Relaxed point defects in NaBa2VO5 (Pnma)

Each is one defect in a periodic cell, named by the atoms that it adds and removes. Nearby atoms may have rearranged, and its site needn't be the most stable one. Unless it was free, the lattice is the bulk crystal's, which may come from another functional.

One interstitial O atom (Ba8Na4O21V4), relaxed in r2SCAN with the lattice free:
37
Lattice="6.1656 -0.0534 0.0208 -0.0625 8.2593 -0.0182 -0.085 16.4937 12.4154" pbc="T T T"
O 3.09 6.305 0.301
O 5.818 6.787 0.529
V 4.47 6.033 1.278
Na 4.746 2.102 1.383
O 4.726 4.365 1.468
Ba 1.638 3.561 1.802
Ba 1.571 8.053 2.008
O 4.124 6.679 2.826
O 0.169 9.994 2.866
O 3.248 10.551 3.291
O 0.991 5.498 3.55
Ba 4.62 12.485 4.21
Ba 4.614 8.715 4.406
O 1.801 7.892 4.685
Na 1.583 10.167 4.791
V 1.405 14.516 4.999
O 2.741 13.727 5.719
O 0.093 14.447 6.108
O 5.945 10.263 6.329
O 3.222 9.757 6.635
V 4.601 10.407 7.407
Na 4.508 14.222 7.577
O 4.365 12.033 7.779
Ba 1.366 12.826 8.048
Ba 1.224 16.803 8.064
O 2.788 14.993 8.76
O 4.967 17.852 8.838
O 5.882 14.057 9.56
O 1.934 19.077 9.707
O 2.905 13.955 9.793
Ba 4.462 20.324 10.473
Ba 4.48 15.916 10.657
O 1.126 16.719 10.794
V 1.513 18.321 11.187
Na 1.171 22.761 11.203
O 0.198 19.097 11.963
O 2.854 18.369 12.275
